Relaxed structures from a DFT study of S substituting for Si at the (113) twin boundary in C54 TiSi2

They can include metastable forms and reference structures, such as a clean host or a free molecule. Learned potentials proposed many of the starting structures, and made any amorphous part.

A periodic cell (SSi95Ti48), relaxed in r2SCAN with the first 20 atoms held:
144
Lattice="9.5151 0 0 3.6002 7.5218 0 0 0 28.5201" pbc="T T T"
Si 4.846 6.03 0.62
Si 9.604 6.03 0.62
Si 2.332 2.714 0.798
Si 7.089 2.714 0.798
Si 7.17 7.119 0.988
Si 11.927 7.119 0.988
Ti 4.736 3.611 1.325
Ti 9.494 3.611 1.325
Ti 1.089 0.76 1.959
Ti 5.847 0.76 1.959
Si 5.851 3.106 26.731
Si 10.609 3.106 26.731
Si 4.641 5.986 26.879
Si 9.398 5.986 26.879
Ti 3.598 1.864 27.319
Ti 8.355 1.864 27.319
Si 1.187 0.91 28.019
Si 5.945 0.91 28.019
Ti 2.397 4.916 28.019
Ti 7.155 4.916 28.019
Si 2.347 4.866 2.131
Si 7.102 4.866 2.132
Si 3.523 1.891 2.761
Si 8.279 1.892 2.76
Si 4.79 5.92 3.014
Si 9.545 5.921 3.014
Si 5.926 3.068 3.509
Si 10.684 3.069 3.506
Ti 7.135 7.049 3.668
Ti 11.893 7.05 3.667
Ti 3.528 4.157 4.303
Ti 8.287 4.157 4.303
Si 1.12 0.715 4.492
Si 5.878 0.714 4.494
Si 5.924 5.312 5.124
Si 10.681 5.315 5.123
Si 3.568 1.807 5.267
Si 8.324 1.807 5.267
Si 3.592 6.422 5.838
Si 8.35 6.42 5.84
Ti 5.929 2.946 6.049
Ti 10.685 2.948 6.042
Ti 2.343 0.045 6.625
Ti 7.1 0.047 6.629
Si 3.53 4.108 6.844
Si 8.286 4.106 6.849
Si 4.699 1.192 7.421
Si 9.456 1.194 7.413
Si 5.974 5.205 7.618
Si 10.727 5.207 7.615
Si 2.392 2.306 8.162
Si 7.149 2.306 8.18
Ti 3.567 6.363 8.379
Ti 8.319 6.361 8.383
Ti 4.745 3.446 8.991
Ti 9.508 3.443 8.993
Si 5.918 7.516 9.167
Si 10.67 7.516 9.173
Si 2.345 4.611 9.792
Si 7.102 4.604 9.803
Si 4.774 1.082 9.936
Si 9.525 1.079 9.93
Si 4.794 5.708 10.509
Si 9.55 5.707 10.502
Ti 2.349 2.266 10.686
Ti 7.113 2.254 10.722
Ti 7.157 6.811 11.303
Ti 11.895 6.81 11.306
Si 4.717 3.443 11.567
Si 9.505 3.448 11.578
Si 1.198 0.453 12.029
Si 5.945 0.462 12.093
Si 2.461 4.402 12.436
Si 7.248 4.406 12.463
Si 3.643 1.513 12.622
Si 8.501 1.509 12.635
Ti 4.718 5.662 13.042
Ti 9.495 5.653 13.032
Si 7.164 6.608 13.741
Ti 1.218 2.539 13.788
Ti 5.938 2.605 13.755
Si 11.832 6.622 13.758
Si 3.75 1.535 14.878
Si 8.107 1.495 14.88
Si 6.02 4.827 15.036
Si 10.758 4.839 15.022
Si 5.936 0.28 15.163
S 1.188 0.501 15.486
Ti 3.609 3.927 15.603
Ti 8.389 3.897 15.584
Ti 7.209 6.799 16.214
Ti 12.156 6.792 16.217
Si 6.024 2.655 16.402
Si 10.808 2.739 16.439
Si 9.585 5.619 17.016
Si 4.87 5.551 17.111
Si 3.578 1.629 17.296
Si 8.294 1.623 17.283
Si 2.459 4.495 17.806
Si 7.195 4.462 17.767
Ti 1.227 0.484 17.945
Ti 5.985 0.461 17.92
Ti 4.841 3.367 18.587
Ti 9.593 3.36 18.576
Si 7.246 6.811 18.761
Si 11.999 6.82 18.759
Si 2.444 2.212 19.414
Si 7.195 2.202 19.401
Si 9.553 5.719 19.53
Si 4.789 5.71 19.58
Si 4.777 1.092 20.11
Si 9.524 1.103 20.125
Ti 2.428 4.579 20.33
Ti 7.191 4.572 20.318
Ti 6.023 7.475 20.905
Ti 10.776 7.471 20.901
Si 4.831 3.408 21.127
Si 9.586 3.413 21.121
Si 3.653 6.328 21.706
Si 8.421 6.324 21.691
Si 2.386 2.308 21.901
Si 7.14 2.307 21.895
Si 5.967 5.212 22.446
Si 10.718 5.213 22.45
Ti 4.79 1.153 22.657
Ti 9.547 1.157 22.661
Ti 3.606 4.071 23.265
Ti 8.363 4.07 23.262
Si 6.037 7.518 23.446
Si 10.794 7.519 23.447
Si 6.005 2.904 24.074
Si 10.763 2.906 24.075
Si 3.578 6.436 24.215
Si 8.335 6.437 24.208
Si 3.557 1.8 24.784
Si 8.313 1.8 24.785
Ti 6.004 5.252 24.98
Ti 10.761 5.253 24.981
Ti 1.204 0.699 25.587
Ti 5.961 0.699 25.588
Si 3.616 4.06 25.833
Si 8.374 4.061 25.831
Si 7.156 7.058 26.375
Si 11.913 7.058 26.377

A periodic cell (SSi95Ti48), relaxed in r2SCAN with the first 20 atoms held:
144
Lattice="9.5151 0 0 3.6002 7.5218 0 0 0 28.5201" pbc="T T T"
Si 4.846 6.03 0.62
Si 9.604 6.03 0.62
Si 2.332 2.714 0.798
Si 7.089 2.714 0.798
Si 7.17 7.119 0.988
Si 11.927 7.119 0.988
Ti 4.736 3.611 1.325
Ti 9.494 3.611 1.325
Ti 1.089 0.76 1.959
Ti 5.847 0.76 1.959
Si 5.851 3.106 26.731
Si 10.609 3.106 26.731
Si 4.641 5.986 26.879
Si 9.398 5.986 26.879
Ti 3.598 1.864 27.319
Ti 8.355 1.864 27.319
Si 1.187 0.91 28.019
Si 5.945 0.91 28.019
Ti 2.397 4.916 28.019
Ti 7.155 4.916 28.019
Si 2.35 4.866 2.132
Si 7.106 4.866 2.132
Si 3.523 1.891 2.76
Si 8.282 1.889 2.753
Si 4.793 5.919 3.013
Si 9.55 5.921 3.013
Si 5.929 3.068 3.507
Si 10.688 3.069 3.504
Ti 7.14 7.048 3.669
Ti 11.899 7.049 3.668
Ti 3.534 4.155 4.305
Ti 8.292 4.155 4.302
Si 1.128 0.715 4.489
Si 5.882 0.713 4.494
Si 5.931 5.31 5.122
Si 10.686 5.314 5.121
Si 3.579 1.806 5.267
Si 8.322 1.806 5.255
Si 3.604 6.417 5.834
Si 8.359 6.418 5.838
Ti 5.938 2.944 6.046
Ti 10.7 2.95 6.042
Ti 2.353 0.045 6.623
Ti 7.108 0.041 6.626
Si 8.303 4.101 6.844
Si 3.541 4.105 6.852
Si 4.707 1.191 7.422
Si 9.471 1.183 7.365
Si 5.989 5.203 7.614
Si 10.745 5.201 7.616
Si 2.411 2.305 8.178
Si 7.166 2.299 8.168
Ti 3.569 6.362 8.379
Ti 8.341 6.357 8.381
Ti 4.769 3.432 8.993
Ti 9.52 3.442 8.991
Si 5.932 7.515 9.141
Si 10.663 7.506 9.179
Si 9.479 1.072 9.817
Si 2.354 4.587 9.811
Si 7.138 4.609 9.798
Si 4.793 1.063 9.947
Si 4.834 5.639 10.437
Si 9.568 5.709 10.504
Ti 2.342 2.211 10.744
Ti 7.119 2.247 10.696
Ti 7.109 6.848 11.336
Ti 11.959 6.827 11.326
Si 4.771 3.476 11.568
Si 9.471 3.454 11.567
Si 5.975 0.437 12.131
S 1.175 0.51 12.107
Si 7.266 4.424 12.442
Si 2.528 4.391 12.492
Si 3.814 1.57 12.65
Si 8.386 1.558 12.645
Ti 9.548 5.617 13.019
Ti 4.769 5.78 12.969
Ti 1.21 2.508 13.713
Ti 5.98 2.616 13.76
Si 7.284 6.574 13.79
Si 11.884 6.592 13.778
Si 3.478 1.464 14.895
Si 8.304 1.482 14.9
Si 10.768 4.786 15.037
Si 5.975 4.86 15.027
Si 5.947 0.414 15.257
Si 1.196 0.426 15.426
Ti 3.612 3.913 15.588
Ti 8.362 3.933 15.554
Ti 7.258 6.767 16.247
Ti 12.015 6.76 16.237
Si 5.997 2.681 16.388
Si 10.764 2.678 16.411
Si 4.832 5.632 17.035
Si 9.595 5.62 17.031
Si 3.568 1.607 17.288
Si 8.321 1.601 17.297
Si 2.426 4.462 17.782
Si 7.184 4.454 17.77
Ti 5.971 0.475 17.931
Ti 1.214 0.481 17.986
Ti 4.825 3.367 18.576
Ti 9.58 3.367 18.582
Si 7.229 6.809 18.773
Si 11.99 6.813 18.772
Si 2.431 2.219 19.401
Si 7.178 2.209 19.397
Si 4.777 5.713 19.545
Si 9.536 5.715 19.539
Si 4.759 1.099 20.112
Si 9.508 1.107 20.13
Ti 2.418 4.576 20.323
Ti 7.176 4.573 20.318
Ti 6.001 7.475 20.904
Ti 10.759 7.474 20.906
Si 4.816 3.412 21.12
Si 9.574 3.417 21.124
Si 3.648 6.327 21.697
Si 8.405 6.325 21.693
Si 2.374 2.311 21.894
Si 7.131 2.311 21.893
Si 5.952 5.211 22.444
Si 10.71 5.213 22.448
Ti 4.78 1.155 22.657
Ti 9.537 1.157 22.663
Ti 3.596 4.072 23.263
Ti 8.353 4.072 23.265
Si 6.029 7.519 23.446
Si 10.786 7.52 23.448
Si 5.996 2.905 24.072
Si 10.755 2.907 24.073
Si 3.571 6.437 24.211
Si 8.329 6.438 24.209
Si 3.55 1.801 24.784
Si 8.307 1.801 24.787
Ti 6 5.253 24.979
Ti 10.758 5.253 24.98
Ti 1.199 0.7 25.587
Ti 5.956 0.699 25.588
Si 3.615 4.06 25.832
Si 8.372 4.061 25.832
Si 7.153 7.058 26.375
Si 11.911 7.057 26.377

A periodic cell (SSi95Ti48), relaxed in r2SCAN with the first 20 atoms held:
144
Lattice="9.5151 0 0 3.6002 7.5218 0 0 0 28.5201" pbc="T T T"
Si 4.846 6.03 0.62
Si 9.604 6.03 0.62
Si 2.332 2.714 0.798
Si 7.089 2.714 0.798
Si 7.17 7.119 0.988
Si 11.927 7.119 0.988
Ti 4.736 3.611 1.325
Ti 9.494 3.611 1.325
Ti 1.089 0.76 1.959
Ti 5.847 0.76 1.959
Si 5.851 3.106 26.731
Si 10.609 3.106 26.731
Si 4.641 5.986 26.879
Si 9.398 5.986 26.879
Ti 3.598 1.864 27.319
Ti 8.355 1.864 27.319
Si 1.187 0.91 28.019
Si 5.945 0.91 28.019
Ti 2.397 4.916 28.019
Ti 7.155 4.916 28.019
Si 2.356 4.868 2.133
Si 7.113 4.868 2.133
Si 3.528 1.896 2.764
Si 8.285 1.896 2.763
Si 4.804 5.926 3.016
Si 9.561 5.926 3.016
Si 5.936 3.076 3.509
Si 10.693 3.076 3.508
Ti 7.153 7.054 3.67
Ti 11.911 7.055 3.671
Ti 3.543 4.165 4.306
Ti 8.301 4.165 4.306
Si 1.145 0.722 4.495
Si 5.902 0.722 4.495
Si 5.945 5.324 5.128
Si 10.703 5.325 5.127
Si 3.595 1.818 5.269
Si 8.354 1.819 5.27
Si 3.617 6.436 5.842
Si 8.374 6.434 5.843
Ti 10.719 2.96 6.049
Ti 5.961 2.959 6.051
Ti 2.373 0.06 6.632
Ti 7.131 0.062 6.631
Si 3.567 4.123 6.848
Si 8.326 4.121 6.85
Si 4.733 1.206 7.423
Si 9.49 1.211 7.426
Si 6.015 5.227 7.624
Si 10.769 5.226 7.62
Si 2.434 2.325 8.171
Si 7.191 2.328 8.177
Ti 3.612 6.381 8.387
Ti 8.369 6.378 8.391
Ti 4.793 3.462 8.989
Ti 9.551 3.468 8.997
Si 2.368 0.021 9.179
Si 7.123 0.025 9.172
Si 2.399 4.629 9.798
Si 7.155 4.632 9.809
Si 4.826 1.094 9.941
Si 9.595 1.101 9.943
Si 4.85 5.738 10.507
Si 9.613 5.743 10.514
Ti 2.41 2.279 10.7
Ti 7.167 2.286 10.713
Ti 7.191 6.84 11.336
Ti 11.951 6.853 11.307
Si 4.794 3.46 11.554
Si 9.564 3.486 11.562
Si 1.25 0.489 12.139
Si 5.986 0.491 12.119
Si 2.612 4.436 12.387
Si 7.338 4.422 12.481
Si 3.745 1.546 12.623
Si 8.521 1.577 12.63
Ti 4.855 5.65 13.037
Ti 9.643 5.675 13.066
Si 12.157 6.726 13.714
Ti 5.978 2.627 13.751
Ti 10.751 2.682 13.788
Si 7.297 6.574 13.775
Si 3.504 1.508 14.883
Si 8.235 1.506 14.889
S 10.616 4.819 15.006
Si 6.002 4.789 15.083
Si 1.182 0.346 15.216
Si 5.921 0.406 15.194
Ti 3.488 3.946 15.541
Ti 8.388 3.914 15.613
Ti 11.916 6.707 16.164
Ti 7.209 6.762 16.23
Si 5.967 2.633 16.386
Si 10.723 2.551 16.44
Si 4.754 5.606 17.004
Si 9.49 5.595 17.143
Si 3.522 1.583 17.285
Si 8.274 1.558 17.28
Si 2.381 4.415 17.801
Si 7.108 4.427 17.768
Ti 1.176 0.429 17.934
Ti 5.923 0.453 17.921
Ti 4.783 3.341 18.565
Ti 9.531 3.347 18.564
Si 11.95 6.781 18.744
Si 7.19 6.785 18.756
Si 2.384 2.187 19.39
Si 7.144 2.186 19.388
Si 4.739 5.699 19.523
Si 9.503 5.684 19.591
Si 4.727 1.074 20.106
Si 9.475 1.078 20.102
Ti 2.387 4.556 20.316
Ti 7.139 4.553 20.314
Ti 5.971 7.454 20.895
Ti 10.732 7.462 20.897
Si 4.788 3.394 21.111
Si 9.551 3.391 21.114
Si 3.622 6.311 21.685
Si 8.364 6.312 21.699
Si 2.346 2.295 21.886
Si 7.102 2.299 21.888
Si 5.922 5.198 22.439
Si 10.683 5.201 22.442
Ti 4.757 1.142 22.651
Ti 9.516 1.143 22.65
Ti 3.573 4.06 23.257
Ti 8.332 4.061 23.259
Si 6.011 7.508 23.441
Si 10.769 7.51 23.441
Si 5.979 2.895 24.065
Si 10.737 2.895 24.067
Si 3.556 6.431 24.204
Si 8.314 6.43 24.211
Si 3.533 1.796 24.781
Si 8.292 1.795 24.781
Ti 5.99 5.245 24.974
Ti 10.748 5.246 24.974
Ti 1.185 0.695 25.585
Ti 5.944 0.696 25.587
Si 3.611 4.058 25.829
Si 8.368 4.058 25.829
Si 7.146 7.054 26.371
Si 11.905 7.054 26.371

A periodic cell (SSi95Ti48), relaxed in r2SCAN with the first 20 atoms held:
144
Lattice="9.5151 0 0 3.6002 7.5218 0 0 0 28.5201" pbc="T T T"
Si 4.846 6.03 0.62
Si 9.604 6.03 0.62
Si 2.332 2.714 0.798
Si 7.089 2.714 0.798
Si 7.17 7.119 0.988
Si 11.927 7.119 0.988
Ti 4.736 3.611 1.325
Ti 9.494 3.611 1.325
Ti 1.089 0.76 1.959
Ti 5.847 0.76 1.959
Si 5.851 3.106 26.731
Si 10.609 3.106 26.731
Si 4.641 5.986 26.879
Si 9.398 5.986 26.879
Ti 3.598 1.864 27.319
Ti 8.355 1.864 27.319
Si 1.187 0.91 28.019
Si 5.945 0.91 28.019
Ti 2.397 4.916 28.019
Ti 7.155 4.916 28.019
Si 2.349 4.866 2.132
Si 7.106 4.866 2.133
Si 3.524 1.89 2.76
Si 8.281 1.891 2.761
Si 4.794 5.92 3.014
Si 9.551 5.92 3.014
Si 5.93 3.068 3.509
Si 10.687 3.069 3.507
Ti 7.141 7.048 3.671
Ti 11.899 7.048 3.67
Ti 3.534 4.156 4.303
Ti 8.291 4.156 4.304
Si 1.128 0.713 4.494
Si 5.886 0.713 4.495
Si 5.931 5.311 5.126
Si 10.69 5.313 5.123
Si 3.575 1.807 5.266
Si 8.334 1.806 5.269
Si 3.601 6.421 5.842
Si 8.36 6.419 5.842
Ti 5.94 2.945 6.05
Ti 10.696 2.947 6.046
Ti 2.353 0.042 6.627
Ti 7.112 0.045 6.633
Si 3.543 4.108 6.846
Si 8.298 4.107 6.848
Si 4.709 1.188 7.414
Si 9.467 1.19 7.419
Si 5.988 5.204 7.62
Si 10.742 5.207 7.614
Si 2.409 2.303 8.157
Si 7.163 2.307 8.176
Ti 3.582 6.357 8.388
Ti 8.34 6.36 8.389
Ti 4.762 3.446 8.997
Ti 9.521 3.449 8.989
Si 5.929 7.513 9.173
Si 10.695 7.517 9.185
Si 2.359 4.601 9.785
Si 7.117 4.616 9.807
Si 4.788 1.071 9.925
Si 9.539 1.073 9.935
Si 4.807 5.713 10.526
Si 9.571 5.723 10.52
Ti 2.37 2.238 10.675
Ti 7.12 2.264 10.706
Ti 7.165 6.808 11.317
Ti 11.908 6.817 11.376
Si 4.772 3.446 11.572
Si 9.549 3.466 11.551
Si 1.222 0.464 12.057
Si 5.892 0.474 12.066
Si 2.511 4.266 12.36
Si 7.304 4.392 12.489
Si 3.692 1.519 12.623
Si 8.49 1.612 12.62
Ti 4.65 5.676 13.066
Ti 9.606 5.671 13.063
S 11.908 6.487 13.706
Ti 5.978 2.572 13.754
Ti 10.723 2.551 13.755
Si 7.198 6.559 13.766
Si 3.522 1.444 14.889
Si 8.288 1.563 14.89
Si 5.964 4.822 15.039
Si 10.773 4.692 15.102
Si 1.208 0.398 15.344
Si 5.947 0.427 15.335
Ti 3.626 3.849 15.643
Ti 8.349 3.96 15.572
Ti 12.024 6.765 16.092
Ti 7.258 6.752 16.239
Si 1.258 2.612 16.423
Si 6.021 2.67 16.402
Si 4.811 5.638 17.018
Si 9.587 5.647 17.026
Si 3.562 1.594 17.291
Si 8.326 1.586 17.287
Si 2.42 4.468 17.778
Si 7.187 4.459 17.781
Ti 1.215 0.469 17.966
Ti 5.971 0.481 17.955
Ti 4.819 3.364 18.571
Ti 9.58 3.37 18.576
Si 11.988 6.811 18.733
Si 7.228 6.81 18.772
Si 2.426 2.214 19.402
Si 7.188 2.216 19.393
Si 4.773 5.718 19.535
Si 9.535 5.72 19.534
Si 4.753 1.1 20.119
Si 9.507 1.102 20.115
Ti 2.413 4.58 20.314
Ti 7.174 4.575 20.319
Ti 5.999 7.475 20.901
Ti 10.762 7.475 20.892
Si 4.814 3.414 21.117
Si 9.574 3.416 21.117
Si 3.646 6.328 21.688
Si 8.406 6.328 21.691
Si 2.371 2.312 21.891
Si 7.127 2.311 21.89
Si 5.95 5.214 22.442
Si 10.711 5.214 22.443
Ti 4.779 1.157 22.658
Ti 9.536 1.157 22.657
Ti 3.596 4.072 23.261
Ti 8.353 4.072 23.261
Si 7.185 -0.001 23.441
Si 6.028 7.52 23.445
Si 5.996 2.906 24.069
Si 10.753 2.907 24.07
Si 3.57 6.439 24.206
Si 8.326 6.439 24.207
Si 3.549 1.801 24.784
Si 8.306 1.801 24.783
Ti 5.999 5.254 24.977
Ti 10.756 5.254 24.976
Ti 1.198 0.7 25.587
Ti 5.955 0.7 25.586
Si 3.613 4.062 25.83
Si 8.372 4.061 25.83
Si 7.153 7.057 26.375
Si 11.911 7.057 26.372

A periodic cell (SSi95Ti48), relaxed in r2SCAN with the first 20 atoms held:
144
Lattice="9.5151 0 0 3.6002 7.5218 0 0 0 28.5201" pbc="T T T"
Si 4.846 6.03 0.62
Si 9.604 6.03 0.62
Si 2.332 2.714 0.798
Si 7.089 2.714 0.798
Si 7.17 7.119 0.988
Si 11.927 7.119 0.988
Ti 4.736 3.611 1.325
Ti 9.494 3.611 1.325
Ti 1.089 0.76 1.959
Ti 5.847 0.76 1.959
Si 5.851 3.106 26.731
Si 10.609 3.106 26.731
Si 4.641 5.986 26.879
Si 9.398 5.986 26.879
Ti 3.598 1.864 27.319
Ti 8.355 1.864 27.319
Si 1.187 0.91 28.019
Si 5.945 0.91 28.019
Ti 2.397 4.916 28.019
Ti 7.155 4.916 28.019
Si 2.347 4.865 2.132
Si 7.103 4.865 2.132
Si 3.523 1.889 2.76
Si 8.28 1.889 2.759
Si 4.791 5.918 3.013
Si 9.545 5.921 3.009
Si 5.929 3.066 3.506
Si 10.687 3.062 3.506
Ti 7.138 7.046 3.668
Ti 11.897 7.046 3.668
Ti 3.533 4.15 4.3
Ti 8.29 4.153 4.299
Si 1.126 0.708 4.494
Si 5.881 0.711 4.492
Si 5.927 5.307 5.121
Si 10.689 5.303 5.104
Si 3.575 1.798 5.264
Si 8.333 1.802 5.261
Si 3.597 6.413 5.837
Si 8.354 6.417 5.833
Ti 5.933 2.94 6.046
Ti 10.692 2.937 6.046
Ti 2.349 0.039 6.632
Ti 7.108 0.044 6.623
Si 3.536 4.096 6.844
Si 8.286 4.1 6.841
Si 4.706 1.186 7.419
Si 9.459 1.184 7.419
Si 5.982 5.197 7.614
Si 10.699 5.21 7.569
Si 2.413 2.271 8.171
Si 7.163 2.29 8.169
Ti 3.581 6.356 8.375
Ti 8.331 6.352 8.377
Ti 4.756 3.431 8.985
Ti 9.519 3.425 8.973
Si 5.929 7.507 9.178
Si 10.69 7.499 9.177
Si 2.337 4.572 9.628
Si 7.108 4.593 9.793
Si 9.543 1.045 9.948
Si 4.801 1.055 9.936
Si 4.835 5.69 10.493
Si 9.548 5.694 10.474
Ti 7.121 2.225 10.708
Ti 2.356 2.291 10.736
Ti 7.157 6.792 11.312
Ti 11.921 6.732 11.353
Si 4.816 3.402 11.533
Si 9.385 3.397 11.521
Si 5.965 0.418 12.127
Si 1.225 0.454 12.135
S 2.521 4.392 12.37
Si 7.251 4.4 12.46
Si 3.763 1.472 12.602
Si 8.466 1.481 12.622
Ti 4.665 5.609 13.015
Ti 9.597 5.568 12.977
Ti 10.762 2.698 13.707
Ti 5.951 2.594 13.762
Si 7.193 6.564 13.759
Si 11.848 6.76 13.829
Si 3.537 1.51 14.871
Si 8.257 1.53 14.888
Si 5.971 4.838 15.043
Si 10.773 4.888 15.114
Si 1.225 0.439 15.243
Si 5.939 0.409 15.278
Ti 8.364 3.949 15.573
Ti 3.628 3.904 15.664
Ti 7.264 6.779 16.226
Ti 12.066 6.801 16.268
Si 6.024 2.679 16.407
Si 10.783 2.685 16.38
Si 4.853 5.645 17.045
Si 9.584 5.65 17.038
Si 3.563 1.621 17.276
Si 8.328 1.629 17.288
Si 2.435 4.479 17.803
Si 7.191 4.473 17.776
Ti 1.217 0.493 17.936
Ti 5.982 0.49 17.945
Ti 4.829 3.379 18.576
Ti 9.591 3.379 18.578
Si 7.233 6.823 18.762
Si 11.988 6.826 18.783
Si 2.437 2.215 19.397
Si 7.192 2.222 19.398
Si 4.789 5.723 19.548
Si 9.548 5.724 19.549
Si 4.764 1.107 20.115
Si 9.528 1.109 20.118
Ti 2.424 4.581 20.331
Ti 7.186 4.584 20.321
Ti 6.013 7.481 20.905
Ti 10.768 7.483 20.909
Si 4.825 3.419 21.121
Si 9.579 3.419 21.122
Si 3.655 6.334 21.697
Si 8.412 6.334 21.696
Si 2.379 2.316 21.893
Si 7.136 2.319 21.893
Si 5.96 5.216 22.447
Si 10.715 5.218 22.45
Ti 4.786 1.162 22.658
Ti 9.542 1.162 22.659
Ti 3.602 4.076 23.264
Ti 8.359 4.076 23.265
Si 2.433 0.002 23.447
Si 7.191 0.003 23.449
Si 6.002 2.909 24.074
Si 10.76 2.908 24.074
Si 3.575 6.441 24.211
Si 8.333 6.442 24.21
Si 3.554 1.803 24.784
Si 8.312 1.804 24.785
Ti 6.003 5.256 24.98
Ti 10.76 5.256 24.981
Ti 1.202 0.701 25.588
Ti 5.96 0.701 25.588
Si 3.615 4.062 25.832
Si 8.373 4.062 25.833
Si 7.155 7.059 26.376
Si 11.913 7.059 26.376

A periodic cell (SSi95Ti48), relaxed in r2SCAN with the first 20 atoms held:
144
Lattice="9.5151 0 0 3.6002 7.5218 0 0 0 28.5201" pbc="T T T"
Si 4.846 6.03 0.62
Si 9.604 6.03 0.62
Si 2.332 2.714 0.798
Si 7.089 2.714 0.798
Si 7.17 7.119 0.988
Si 11.927 7.119 0.988
Ti 4.736 3.611 1.325
Ti 9.494 3.611 1.325
Ti 1.089 0.76 1.959
Ti 5.847 0.76 1.959
Si 5.851 3.106 26.731
Si 10.609 3.106 26.731
Si 4.641 5.986 26.879
Si 9.398 5.986 26.879
Ti 3.598 1.864 27.319
Ti 8.355 1.864 27.319
Si 1.187 0.91 28.019
Si 5.945 0.91 28.019
Ti 2.397 4.916 28.019
Ti 7.155 4.916 28.019
Si 2.351 4.866 2.134
Si 7.109 4.866 2.132
Si 3.525 1.892 2.761
Si 8.283 1.891 2.761
Si 4.797 5.921 3.016
Si 9.556 5.921 3.015
Si 5.932 3.071 3.507
Si 10.691 3.068 3.511
Ti 7.146 7.05 3.669
Ti 11.904 7.049 3.672
Ti 3.538 4.156 4.307
Ti 8.295 4.157 4.303
Si 1.134 0.713 4.499
Si 5.892 0.716 4.494
Si 5.938 5.315 5.125
Si 10.693 5.312 5.125
Si 3.581 1.805 5.266
Si 8.342 1.809 5.266
Si 3.609 6.42 5.842
Si 8.366 6.423 5.837
Ti 5.947 2.949 6.048
Ti 10.708 2.946 6.057
Ti 2.361 0.048 6.643
Ti 7.12 0.048 6.628
Si 8.309 4.111 6.845
Si 3.552 4.104 6.853
Si 4.714 1.192 7.41
Si 9.475 1.192 7.417
Si 5.993 5.21 7.619
Si 10.757 5.207 7.618
Si 2.418 2.309 8.198
Si 7.179 2.312 8.168
Ti 3.596 6.362 8.385
Ti 8.352 6.359 8.378
Ti 4.776 3.445 8.996
Ti 9.529 3.449 8.986
Si 5.963 7.52 9.197
Si 10.705 7.518 9.17
Si 2.37 4.597 9.804
Si 7.137 4.611 9.785
Si 4.851 1.046 9.888
Si 9.562 1.084 9.922
Si 4.824 5.739 10.509
Si 9.585 5.705 10.489
Ti 7.123 2.265 10.708
Ti 2.422 2.232 10.776
Ti 11.94 6.813 11.307
Ti 7.174 6.875 11.388
Si 9.542 3.439 11.548
Si 4.8 3.517 11.525
Si 1.114 0.418 12.091
Si 6.021 0.435 12.069
Si 7.321 4.346 12.403
Si 2.533 4.438 12.432
Si 8.473 1.532 12.619
S 3.72 1.484 12.661
Ti 4.815 5.638 13.048
Ti 9.571 5.639 13.004
Ti 5.913 2.588 13.728
Ti 10.758 2.599 13.721
Si 7.281 6.294 13.821
Si 11.98 6.594 13.755
Si 3.484 1.476 14.88
Si 8.247 1.503 14.876
Si 10.769 4.818 15.045
Si 5.937 4.769 15.127
Si 1.2 0.402 15.236
Si 5.909 0.422 15.264
Ti 8.347 3.955 15.534
Ti 3.584 3.886 15.601
Ti 7.207 6.781 16.232
Ti 11.988 6.782 16.215
Si 5.993 2.645 16.399
Si 10.739 2.668 16.375
Si 4.777 5.639 17.044
Si 9.563 5.634 17.016
Si 3.529 1.619 17.292
Si 8.299 1.611 17.272
Si 2.396 4.461 17.775
Si 7.163 4.458 17.758
Ti 1.187 0.483 17.926
Ti 5.946 0.48 17.927
Ti 4.804 3.373 18.573
Ti 9.56 3.369 18.563
Si 7.203 6.818 18.758
Si 11.964 6.815 18.753
Si 2.403 2.212 19.388
Si 7.164 2.212 19.387
Si 4.759 5.719 19.542
Si 9.516 5.718 19.527
Si 4.736 1.101 20.108
Si 9.497 1.105 20.104
Ti 2.399 4.578 20.314
Ti 7.157 4.577 20.307
Ti 5.988 7.477 20.898
Ti 10.744 7.475 20.892
Si 4.803 3.414 21.115
Si 9.559 3.416 21.109
Si 3.631 6.329 21.689
Si 8.391 6.325 21.686
Si 2.358 2.314 21.888
Si 7.116 2.313 21.884
Si 5.94 5.213 22.439
Si 10.696 5.213 22.44
Ti 9.525 1.159 22.65
Ti 4.767 1.157 22.652
Ti 3.585 4.072 23.259
Ti 8.343 4.071 23.258
Si 7.177 0 23.439
Si 6.019 7.52 23.441
Si 5.989 2.905 24.067
Si 10.746 2.905 24.067
Si 3.564 6.44 24.205
Si 8.321 6.439 24.204
Si 3.541 1.801 24.782
Si 8.299 1.802 24.781
Ti 5.994 5.253 24.973
Ti 10.751 5.254 24.974
Ti 1.192 0.7 25.586
Ti 5.95 0.7 25.585
Si 3.612 4.061 25.829
Si 8.37 4.061 25.828
Si 7.15 7.057 26.372
Si 11.908 7.057 26.372
